Relaxed point defects in InAl3N4 (Pmn21)

Each is one defect in a periodic cell, named by the atoms that it adds and removes. Nearby atoms may have rearranged, and its site needn't be the most stable one. Unless it was free, the lattice is the bulk crystal's, which may come from another functional.

One N vacancy (Al48In16N63, net moment 1 μB), relaxed in r2SCAN:
127
Lattice="-6.4175 0 10.356 0 0 20.7119 12.835 11.094 -10.356" pbc="T T T"
Al 8.028 7.419 -5.173
Al 9.628 10.101 -5.176
N 7.888 7.476 -3.286
N 9.627 9.974 -3.279
Al 6.421 6.541 -2.587
Al 8.022 9.222 -2.585
N 6.421 6.671 -0.691
N 8.165 9.164 -0.698
Al 1.604 1.958 -0.063
Al 3.219 4.571 -0.018
Al 4.815 7.424 0.001
Al 8.03 7.417 0.004
Al 9.621 10.104 0.019
In 6.428 10.187 -0.018
N 3.204 4.419 1.877
N 4.952 7.466 1.89
N 7.886 7.46 1.893
N 9.632 9.956 1.896
N 6.413 10.181 2.164
Al 1.584 3.715 2.539
In 3.209 6.455 2.576
Al 6.417 6.531 2.591
Al 4.81 9.208 2.592
Al 8.035 9.213 2.593
Al 0.051 0.916 2.652
N 1.735 3.596 4.434
N -0.007 1.113 4.52
N 6.417 6.673 4.485
N 4.675 9.161 4.481
N 8.167 9.161 4.484
N 3.206 6.414 4.759
Al -1.615 1.871 5.189
Al 1.624 1.853 5.179
Al 3.202 4.54 5.169
In 0.005 4.634 5.161
Al 4.808 7.414 5.181
Al 8.029 7.415 5.177
Al 9.634 10.101 5.188
In 6.424 10.164 5.184
N -1.47 1.928 7.076
N 1.461 1.93 7.074
N 3.202 4.414 7.067
N 4.948 7.479 7.069
N 7.883 7.477 7.067
N 9.628 9.96 7.089
N 0.004 4.67 7.347
N 6.418 10.218 7.362
In -3.213 0.911 7.756
Al -0.003 0.997 7.779
Al -1.599 3.675 7.769
Al 1.599 3.671 7.773
In 3.21 6.448 7.754
Al 6.417 6.545 7.766
Al 4.815 9.224 7.774
Al 8.021 9.221 7.777
N -0.013 1.13 9.678
N -1.74 3.617 9.659
N 1.745 3.617 9.661
N 6.418 6.68 9.663
N 4.67 9.176 9.659
N 8.163 9.173 9.664
N 3.213 6.419 9.941
N -3.244 0.898 9.956
In 0.002 4.638 10.347
Al -1.627 1.872 10.385
Al 1.606 1.87 10.363
Al 3.214 4.548 10.36
Al 4.81 7.427 10.36
Al 8.027 7.426 10.358
Al 9.632 10.105 10.362
In 6.415 10.188 10.352
N 4.952 7.484 12.248
N 7.887 7.48 12.247
N -1.546 1.89 12.274
N 1.451 1.916 12.253
N 3.216 4.396 12.254
N 9.63 9.972 12.258
N -0.011 4.654 12.532
N 6.418 10.214 12.534
In -3.448 0.945 12.918
Al -1.619 3.646 12.947
Al 1.596 3.664 12.947
In 3.218 6.445 12.925
Al 8.018 9.228 12.95
Al -0.041 0.985 12.954
Al 6.415 6.564 12.955
Al 4.809 9.236 12.951
N 0.001 1.125 14.847
N -1.75 3.611 14.834
N 1.744 3.619 14.834
N 6.421 6.672 14.849
N 4.678 9.162 14.842
N 8.163 9.165 14.839
N 3.213 6.421 15.111
N -3.191 0.866 15.172
Al -1.612 1.861 15.535
Al 1.608 1.869 15.525
In -0.01 4.637 15.503
Al 3.215 4.554 15.524
Al 4.812 7.42 15.537
In 6.417 10.187 15.522
N -1.455 1.933 17.433
N 1.47 1.934 17.416
N 3.223 4.429 17.413
N 4.957 7.477 17.426
N -0.008 4.68 17.686
N 6.422 10.222 17.713
In -3.203 0.909 18.1
Al 0.008 0.999 18.12
Al -1.599 3.676 18.12
Al 1.602 3.698 18.073
In 3.211 6.458 18.104
Al 4.82 9.222 18.129
N 1.758 3.68 19.944
N 0.02 1.135 20.029
N -1.734 3.621 20.013
N 4.682 9.172 20.018
N -3.195 0.886 20.308
N 3.215 6.437 20.291
Al -1.585 1.879 20.719
In 0.008 4.645 20.698
N -1.37 1.913 22.615
N -0.017 4.699 22.886
In -3.189 0.916 23.277
Al -1.584 3.667 23.306
N -1.737 3.612 25.188
N -3.207 0.876 25.466
